Relaxed structures: Rb4CaBr6

One point defect at a time was put into Rb4CaBr6: Ca vacancy; Rb vacancy (6-fold site). The perfect cell has 44 atoms. Its lattice was held, and the atoms relaxed.

Rb4CaBr6 (R-3c), relaxed in r2SCAN (VASP):
{"group": "R-3c", "cell": {"a": 13.244, "c": 16.493}, "sites": [["Br", "36f", 0.03, 0.1917, 0.398], ["Ca", "6b", 0, 0, 0], ["Rb", "6a", 0, 0, 0.25], ["Rb", "18e", 0, 0.3751, 0.25]]}

Rb4CaBr6 (R-3c), relaxed in PBEsol (GPAW):
{"group": "R-3c", "cell": {"a": 13.074, "c": 16.32}, "sites": [["Br", "36f", 0.0302, 0.1924, 0.398], ["Ca", "6b", 0, 0, 0], ["Rb", "6a", 0, 0, 0.25], ["Rb", "18e", 0, 0.3761, 0.25]]}

A neutral Ca vacancy in Rb4CaBr6 (R-3c), 44-atom cell, spin-polarized, relaxed in r2SCAN (VASP):
{"group": "R-3", "cell": {"a": 13.244, "c": 32.986}, "sites": [["Br", "18f", 0.0235, 0.8252, 0.0532], ["Br", "18f", 0.0294, 0.1913, 0.8015], ["Br", "18f", 0.0295, 0.1917, 0.3005], ["Br", "18f", 0.0314, 0.8397, 0.5512], ["Ca", "3b", 0, 0, 0.5], ["Ca", "6c", 0, 0, 0.2488], ["Rb", "6c", 0, 0, 0.1223], ["Rb", "6c", 0, 0, 0.3749], ["Rb", "18f", 0.0018, 0.379, 0.8733], ["Rb", "18f", 0.0108, 0.6282, 0.6248]]}

A neutral Ca vacancy in Rb4CaBr6 (R-3c), 44-atom cell, spin-polarized, relaxed in PBEsol (GPAW):
{"group": "R-3", "cell": {"a": 13.074, "c": 32.64}, "sites": [["Br", "18f", 0.0218, 0.822, 0.0535], ["Br", "18f", 0.0277, 0.1913, 0.3006], ["Br", "18f", 0.0292, 0.1917, 0.8015], ["Br", "18f", 0.0307, 0.8387, 0.5512], ["Ca", "3b", 0, 0, 0.5], ["Ca", "6c", 0, 0, 0.2486], ["Rb", "6c", 0, 0, 0.1219], ["Rb", "6c", 0, 0, 0.3751], ["Rb", "18f", 0.0015, 0.3791, 0.8733], ["Rb", "18f", 0.0127, 0.6289, 0.6247]]}

A neutral Rb vacancy (6-fold site) in Rb4CaBr6 (R-3c), 44-atom cell, spin-polarized, relaxed in r2SCAN (VASP):
{"group": "R32", "cell": {"a": 13.244, "c": 32.986}, "sites": [["Br", "18f", 0.027, 0.8348, 0.4255], ["Br", "18f", 0.0275, 0.1899, 0.1765], ["Br", "18f", 0.0291, 0.8378, 0.9257], ["Br", "18f", 0.0298, 0.1917, 0.6753], ["Ca", "6c", 0, 0, 0.1257], ["Ca", "6c", 0, 0, 0.3768], ["Rb", "3a", 0, 0, 0], ["Rb", "6c", 0, 0, 0.2509], ["Rb", "9d", 0, 0.6238, 0], ["Rb", "9e", 0, 0.6319, 0.5], ["Rb", "18f", 0.0045, 0.3775, 0.2482]]}

A neutral Rb vacancy (6-fold site) in Rb4CaBr6 (R-3c), 44-atom cell, spin-polarized, relaxed in PBEsol (GPAW):
{"group": "R32", "cell": {"a": 13.074, "c": 32.64}, "sites": [["Br", "18f", 0.0272, 0.8336, 0.9251], ["Br", "18f", 0.0274, 0.1905, 0.6764], ["Br", "18f", 0.0294, 0.8375, 0.4257], ["Br", "18f", 0.0296, 0.1921, 0.1754], ["Ca", "6c", 0, 0, 0.1231], ["Ca", "6c", 0, 0, 0.3744], ["Rb", "3b", 0, 0, 0.5], ["Rb", "6c", 0, 0, 0.2492], ["Rb", "9d", 0, 0.6319, 0], ["Rb", "9e", 0, 0.6231, 0.5], ["Rb", "18f", 0.005, 0.3787, 0.7482]]}
